Relaxed crystal structures

TlCuSe2 (I-42d), relaxed in r2SCAN+rVV10:
{"group": "I-42d", "cell": {"a": 5.857, "c": 11.778}, "sites": [["Tl", "4a", 0, 0, 0], ["Cu", "4b", 0, 0, 0.5], ["Se", "8d", 0.2964, 0.25, 0.125]]}

PbTaSe2 (P-6m2), relaxed in r2SCAN+rVV10:
{"group": "P-6m2", "cell": {"a": 3.456, "c": 8.857}, "sites": [["Pb", "1a", 0, 0, 0], ["Ta", "1b", 0, 0, 0.5], ["Se", "2h", "1/3", "2/3", 0.3128]]}
